Relaxed surfaces of Ru2AlSi (Fm-3m)

Miller indices refer to the conventional cell with roughly a = 5.9 Å. A slab's termination, or an adsorbate's site, needn't be the most stable one. Unless it was free, the lattice is the bulk crystal's, which may come from another functional.

A (110) slab (7 Al, 14 Ru and 7 Si atoms), relaxed in r2SCAN:
28
Lattice="4.1501 0 0 0 5.8692 0 0 0 26.8704" pbc="T T F"
Al 0 0 7.133
Ru 2.075 1.494 7.243
Ru 2.075 4.375 7.243
Si 0 2.935 7.325
Si 2.075 0 9.234
Ru 0 1.454 9.315
Al 2.075 2.935 9.283
Ru 0 4.416 9.315
Al 0 0 11.381
Ru 2.075 1.465 11.354
Si 0 2.935 11.356
Ru 2.075 4.404 11.354
Si 2.075 0 13.435
Ru 0 1.471 13.435
Al 2.075 2.935 13.435
Ru 0 4.398 13.435
Al 0 0 15.489
Ru 2.075 1.465 15.517
Si 0 2.935 15.514
Ru 2.075 4.404 15.517
Si 2.075 0 17.636
Ru 0 1.454 17.555
Al 2.075 2.935 17.588
Ru 0 4.416 17.555
Si 0 2.935 19.546
Ru 2.075 1.494 19.628
Ru 2.075 4.375 19.628
Al 0 0 19.738

A (531) slab (22 Al, 44 Ru and 22 Si atoms), relaxed in r2SCAN:
88
Lattice="7.1882 0 0 2.3961 14.1754 0 0 0 25.3328" pbc="T T F"
Al 0.175 0.12 7.265
Ru 2.529 0.923 7.528
Ru 3.601 7.989 7.598
Si 4.803 1.757 7.885
Si 5.949 8.781 7.913
Ru 7.171 2.465 7.992
Ru 8.408 9.476 8.038
Al 2.406 3.31 8.16
Al 3.614 10.381 8.166
Ru 4.819 4.081 8.505
Ru 6.013 11.144 8.498
Si 7.225 4.833 8.811
Si 8.404 11.831 8.808
Ru 2.385 5.723 8.931
Ru 3.551 12.755 8.9
Al 4.802 6.508 9.172
Al 5.94 13.568 9.158
Ru 5.921 0.143 9.337
Ru 7.174 7.265 9.372
Si 1.225 1.051 9.644
Si 2.397 8.119 9.686
Ru 3.609 1.84 10.011
Ru 4.796 8.933 10.013
Al 5.997 2.629 10.189
Al 7.191 9.727 10.203
Ru 1.213 3.43 10.454
Ru 2.412 10.523 10.469
Si 3.586 4.272 10.648
Si 4.798 11.341 10.682
Ru 6.002 5.076 10.959
Ru 7.192 12.173 10.961
Al 2.395 12.962 11.146
Al 1.209 5.866 11.154
Ru 3.597 6.682 11.426
Ru 4.786 13.772 11.415
Si 5.997 7.493 11.642
Si 4.785 0.413 11.672
Ru 7.176 1.19 11.885
Ru 8.376 8.281 11.911
Al 2.401 2.022 12.191
Al 3.591 9.104 12.199
Ru 4.809 2.835 12.43
Ru 5.998 9.918 12.436
Si 7.191 3.644 12.665
Si 8.383 10.734 12.667
Ru 2.388 4.46 12.897
Ru 3.577 11.543 12.903
Al 4.796 5.274 13.134
Al 5.985 12.356 13.142
Ru 7.199 6.097 13.421
Ru 8.398 13.187 13.448
Si 2.39 6.885 13.691
Si 3.602 13.965 13.661
Ru 3.601 0.606 13.918
Ru 4.79 7.695 13.907
Al 5.991 1.416 14.187
Al 7.177 8.512 14.179
Ru 1.194 2.205 14.372
Ru 2.384 9.302 14.373
Si 3.588 3.037 14.651
Si 4.801 10.106 14.684
Ru 5.974 3.855 14.864
Ru 7.174 10.948 14.878
Al 1.195 4.65 15.13
Al 2.389 11.749 15.144
Ru 3.59 5.445 15.32
Ru 4.777 12.538 15.322
Si 5.99 6.259 15.647
Si 7.161 13.327 15.688
Ru 0.069 0.06 15.996
Ru 1.212 7.113 15.961
Al 2.446 0.81 16.175
Al 3.585 7.87 16.16
Ru 4.836 1.623 16.433
Ru 6.001 8.655 16.401
Si 7.171 2.547 16.525
Si 8.35 9.545 16.522
Ru 2.373 3.234 16.835
Ru 3.568 10.297 16.828
Al 4.772 3.997 17.166
Al 5.98 11.068 17.173
Ru 7.167 4.902 17.295
Ru 8.403 11.913 17.34
Si 2.437 5.597 17.42
Si 3.583 12.621 17.448
Ru 4.786 6.389 17.735
Ru 5.858 13.455 17.804
Al 5.815 0.082 18.068

A (531) slab (11 Al, 22 Ru and 11 Si atoms), relaxed in r2SCAN with the first 16 atoms held:
44
Lattice="7.1882 0 0 -1.198 7.0877 0 0 0 25.0848" pbc="T T F"
Si 2.396 2.835 10.682
Ru 1.198 5.063 10.93
Al 1.198 0.203 11.178
Ru 0 2.43 11.426
Si 5.99 4.658 11.674
Ru 4.792 6.885 11.922
Al 4.792 2.025 12.17
Ru 3.594 4.253 12.418
Si 2.396 6.48 12.666
Ru 2.396 1.62 12.914
Al 1.198 3.848 13.162
Ru 0 6.075 13.41
Si 0 1.215 13.658
Ru 5.99 3.443 13.906
Al 4.792 5.67 14.155
Ru 4.792 0.81 14.403
Al 7.066 0.158 7.277
Ru 5.884 2.351 7.522
Si 4.668 4.445 7.877
Ru 3.586 6.66 7.986
Al 3.557 1.827 8.127
Ru 2.374 4.067 8.492
Si 1.257 6.301 8.813
Ru 1.216 1.382 8.913
Al 0.006 3.602 9.172
Ru 6.043 5.828 9.372
Si 5.955 1.043 9.647
Ru 4.778 3.253 10.001
Al 3.601 5.478 10.19
Ru 3.602 0.628 10.451
Si 3.615 3.054 14.688
Ru 2.397 5.25 14.863
Al 2.397 0.403 15.143
Ru 1.214 2.629 15.325
Si 0.024 4.871 15.65
Ru 7.155 0.006 15.958
Al 6.015 2.22 16.18
Ru 4.85 4.479 16.395
Si 3.526 6.633 16.529
Ru 3.606 1.8 16.852
Al 2.482 4.04 17.133
Ru 1.188 6.243 17.294
Si 1.263 1.459 17.418
Ru 0.108 3.667 17.734

A (211) slab (9 Al, 18 Ru and 9 Si atoms), relaxed in r2SCAN:
36
Lattice="4.1501 0 0 0 10.1657 0 0 0 24.0043" pbc="T T F"
Al 2.075 3.401 7.206
Ru 2.075 0.797 7.292
Ru 2.075 5.952 7.311
Si 2.075 8.464 7.404
Ru 0 2.562 8.369
Si 0 5.108 8.431
Ru 0 7.627 8.391
Al 0 10.16 8.372
Si 2.075 1.692 9.579
Ru 2.075 4.226 9.621
Al 2.075 6.766 9.641
Ru 2.075 9.307 9.662
Ru 0 0.848 10.797
Al 0 3.379 10.757
Ru 0 5.933 10.825
Si 0 8.47 10.794
Al 2.075 0 12.002
Ru 2.075 2.546 11.986
Si 2.075 5.083 12.002
Ru 2.075 7.62 12.019
Si 0 1.696 13.211
Ru 0 4.232 13.179
Al 0 6.787 13.247
Ru 0 9.318 13.208
Ru 2.075 0.859 14.343
Al 2.075 3.4 14.363
Ru 2.075 5.94 14.383
Si 2.075 8.474 14.425
Al 0 0.006 15.633
Ru 0 2.539 15.613
Si 0 5.057 15.574
Ru 0 7.604 15.636
Si 2.075 1.702 16.601
Ru 2.075 4.214 16.693
Ru 2.075 9.369 16.712
Al 2.075 6.765 16.798

A (210) slab (16 Al, 32 Ru and 16 Si atoms), relaxed in r2SCAN:
64
Lattice="5.8692 0 0 0 13.1239 0 0 0 24.9191" pbc="T T F"
Ru 1.478 1.888 7.387
Ru 4.391 1.888 7.387
Al 2.935 6.329 7.897
Al 0 13.092 7.886
Si 2.935 0.053 8.06
Si 0 6.291 8.078
Ru 1.442 4.482 8.514
Ru 4.427 4.482 8.514
Ru 1.504 11.199 8.576
Ru 4.365 11.199 8.576
Al 0 9.246 9.042
Si 0 2.523 9.207
Al 2.935 2.553 9.248
Si 2.935 9.299 9.256
Ru 1.482 7.289 9.669
Ru 4.387 7.289 9.669
Ru 1.455 0.617 9.964
Ru 4.414 0.617 9.964
Si 2.935 5.208 10.411
Al 0 5.252 10.45
Si 0 11.779 10.497
Al 2.935 11.791 10.564
Ru 1.456 3.277 11.156
Ru 4.413 3.277 11.156
Ru 1.443 9.836 11.166
Ru 4.426 9.836 11.166
Al 2.935 7.886 11.733
Si 2.935 1.297 11.847
Si 0 7.89 11.771
Al 0 1.3 11.873
Ru 1.472 5.947 12.361
Ru 4.397 5.947 12.361
Ru 1.462 12.427 12.558
Ru 4.407 12.427 12.558
Al 2.935 3.95 13.046
Si 0 3.952 13.073
Si 2.935 10.483 13.148
Al 0 10.487 13.186
Ru 1.479 1.973 13.763
Ru 4.391 1.973 13.763
Ru 1.492 8.537 13.753
Ru 4.377 8.537 13.753
Al 0 6.582 14.355
Si 2.935 6.595 14.422
Si 0 0.041 14.508
Al 2.935 13.122 14.469
Ru 1.48 4.633 14.955
Ru 4.39 4.633 14.955
Ru 1.453 11.084 15.25
Ru 4.417 11.084 15.25
Al 0 2.696 15.671
Si 2.935 2.727 15.712
Si 0 9.074 15.663
Al 2.935 9.128 15.877
Ru 1.43 7.175 16.343
Ru 4.439 7.175 16.343
Ru 1.492 0.767 16.405
Ru 4.377 0.767 16.405
Si 2.935 12.083 16.841
Si 0 5.197 16.859
Al 2.935 5.282 17.033
Al 0 12.045 17.022
Ru 1.457 3.362 17.532
Ru 4.412 3.362 17.532

A (310) slab (12 Al, 24 Ru and 12 Si atoms), relaxed in r2SCAN:
48
Lattice="5.8692 0 0 0 9.28 0 0 0 24.628" pbc="T T F"
Al 2.935 6.304 7.295
Ru 1.475 1.889 7.363
Ru 4.394 1.889 7.363
Si 0 6.302 7.484
Al 0 0.044 8.085
Si 2.935 0.147 8.247
Ru 1.439 4.565 8.156
Ru 4.43 4.565 8.156
Ru 1.489 7.481 8.937
Ru 4.38 7.481 8.937
Si 0 2.719 9.112
Al 2.935 2.749 9.147
Si 2.935 5.525 9.939
Al 0 5.573 9.974
Ru 1.452 0.89 10.068
Ru 4.418 0.89 10.068
Ru 1.46 3.712 10.939
Ru 4.41 3.712 10.939
Si 0 8.341 10.929
Al 2.935 8.345 10.931
Ru 1.467 6.51 11.787
Ru 4.402 6.51 11.787
Si 2.935 1.848 11.864
Al 0 1.855 11.886
Al 2.935 4.641 12.742
Si 0 4.648 12.764
Ru 1.467 9.266 12.841
Ru 4.402 9.266 12.841
Ru 1.475 2.784 13.689
Ru 4.394 2.784 13.689
Al 0 7.431 13.697
Si 2.935 7.435 13.699
Ru 1.483 5.606 14.56
Ru 4.386 5.606 14.56
Al 2.935 0.923 14.654
Si 0 0.971 14.689
Al 0 3.747 15.481
Si 2.935 3.777 15.516
Ru 1.446 8.295 15.691
Ru 4.423 8.295 15.691
Si 0 6.349 16.381
Ru 1.495 1.931 16.472
Ru 4.374 1.931 16.472
Al 2.935 6.452 16.543
Si 2.935 0.194 17.144
Al 0 0.192 17.333
Ru 1.459 4.607 17.265
Ru 4.41 4.607 17.265

A (311) slab (14 Al, 28 Ru and 14 Si atoms), relaxed in r2SCAN with the first 22 atoms held:
56
Lattice="7.1882 0 0 2.3961 7.9469 0 0 0 26.8074" pbc="T T F"
Al 0 0 11.192
Al 1.198 3.973 11.192
Ru 4.792 0.722 11.634
Ru 5.99 4.696 11.634
Si 2.396 1.445 12.076
Si 3.594 5.418 12.076
Ru 7.188 2.167 12.519
Ru 8.386 6.141 12.519
Al 4.792 2.89 12.961
Al 5.99 6.863 12.961
Ru 2.396 3.612 13.404
Ru 3.594 7.586 13.404
Si 5.99 0.361 13.846
Si 7.188 4.335 13.846
Ru 3.594 1.084 14.288
Ru 4.792 5.057 14.288
Al 1.198 1.806 14.731
Al 2.396 5.78 14.731
Ru 5.99 2.529 15.173
Ru 7.188 6.502 15.173
Si 3.594 3.251 15.616
Si 4.792 7.224 15.616
Ru 3.588 5.41 7.382
Al 6.99 2.23 7.736
Al 8.4 6.132 7.655
Ru 4.658 2.973 8.152
Ru 5.915 6.821 8.165
Si 2.38 3.716 8.687
Si 3.573 7.492 8.677
Ru 6.033 0.329 8.922
Ru 7.218 4.342 8.954
Al 3.642 1.055 9.329
Al 4.801 5.052 9.475
Ru 1.25 1.79 9.773
Ru 2.373 5.788 9.937
Si 5.958 2.523 10.269
Si 7.169 6.524 10.294
Ru 3.583 3.226 10.791
Ru 4.796 7.251 10.791
Ru 1.225 3.98 16.041
Ru 2.409 7.928 16.048
Al 4.809 0.71 16.479
Al 6.013 4.695 16.475
Ru 2.409 1.439 16.878
Ru 3.559 5.431 16.987
Si 7.208 2.155 17.378
Si 8.338 6.172 17.422
Ru 4.804 2.871 17.854
Ru 5.99 6.882 17.881
Al 2.461 3.593 18.285
Al 3.593 7.586 18.292
Ru 5.984 0.411 18.645
Ru 7.253 4.291 18.622
Si 5.012 4.994 18.869
Si 3.523 1.106 18.981
Ru 1.204 1.82 19.442

A (210) slab (8 Al, 16 Ru and 8 Si atoms), relaxed in r2SCAN with the first 12 atoms held:
32
Lattice="5.8692 0 0 -2.9346 6.5619 0 0 0 24.2629" pbc="T T F"
Ru -1.467 3.281 10.491
Ru 1.467 3.281 10.491
Al 0 1.312 11.147
Si 2.935 1.312 11.147
Ru -1.467 5.906 11.803
Ru 1.467 5.906 11.803
Si 0 3.937 12.46
Al 2.935 3.937 12.46
Ru 1.467 1.969 13.116
Ru 4.402 1.969 13.116
Si 0 0 13.772
Al 2.935 0 13.772
Al 2.935 6.413 7.268
Si 0 6.343 7.453
Ru -1.455 4.563 7.911
Ru 1.455 4.563 7.911
Al 2.935 2.613 8.415
Si 0 2.694 8.603
Ru 1.452 0.707 9.112
Ru 4.418 0.707 9.112
Si 2.935 5.212 9.818
Al 0 5.258 9.858
Ru -1.478 4.609 14.378
Ru 1.478 4.609 14.378
Al 0 2.61 15.067
Si 2.935 2.663 15.097
Ru 1.517 0.673 15.749
Ru 4.352 0.673 15.749
Si 0 5.213 16.234
Al 2.935 5.311 16.391
Ru -1.462 3.338 16.908
Ru 1.462 3.338 16.908

A (331) slab (16 Al, 32 Ru and 16 Si atoms), relaxed in r2SCAN:
64
Lattice="8.3003 0 0 2.0751 9.045 0 0 0 25.1919" pbc="T T F"
Al 2.072 8.952 7.293
Ru 4.137 7.609 7.66
Ru 8.31 7.601 7.661
Si 6.225 6.222 8.008
Si 2.074 6.275 8.028
Ru 4.138 4.821 8.243
Ru 8.312 4.81 8.247
Al 6.225 3.337 8.447
Al 2.075 3.312 8.457
Ru 8.295 1.852 8.84
Ru 4.155 1.861 8.901
Si 2.082 0.424 9.282
Si 6.219 0.419 9.281
Ru 6.226 8.118 9.559
Ru 2.073 8.099 9.668
Al 4.152 6.662 9.951
Al 8.298 6.66 9.951
Ru 2.081 5.225 10.27
Ru 6.219 5.228 10.27
Si 4.148 3.789 10.501
Si 8.302 3.828 10.532
Ru 2.065 2.389 10.877
Ru 6.234 2.394 10.871
Al 4.15 0.974 11.237
Al 8.3 0.989 11.227
Ru 4.158 8.581 11.612
Ru 8.293 8.581 11.622
Si 6.222 7.145 11.901
Si 2.079 7.113 11.956
Ru 4.155 5.704 12.289
Ru 8.296 5.708 12.28
Al 2.075 4.286 12.595
Al 6.226 4.283 12.597
Ru 4.146 2.865 12.903
Ru 8.305 2.861 12.912
Si 6.222 1.456 13.236
Si 2.078 1.424 13.291
Ru 2.083 9.033 13.57
Ru 6.218 9.033 13.58
Al 4.15 7.595 13.955
Al 8.3 7.58 13.965
Ru 2.066 6.175 14.321
Ru 6.235 6.18 14.315
Si 8.298 4.741 14.66
Si 4.152 4.78 14.691
Ru 2.081 3.341 14.922
Ru 6.22 3.344 14.922
Al 4.148 1.907 15.241
Al 8.303 1.909 15.241
Ru 6.227 0.47 15.523
Ru 2.074 0.451 15.633
Si 6.218 8.145 15.91
Si 2.081 8.15 15.911
Ru 4.145 6.708 16.291
Ru 8.306 6.717 16.352
Al 2.075 5.232 16.745
Al 6.225 5.257 16.735
Ru 4.162 3.748 16.949
Ru 8.289 3.759 16.944
Si 2.075 2.347 17.184
Si 6.226 2.294 17.164
Ru 4.163 0.959 17.532
Ru 8.29 0.968 17.531
Al 8.304 8.662 17.899
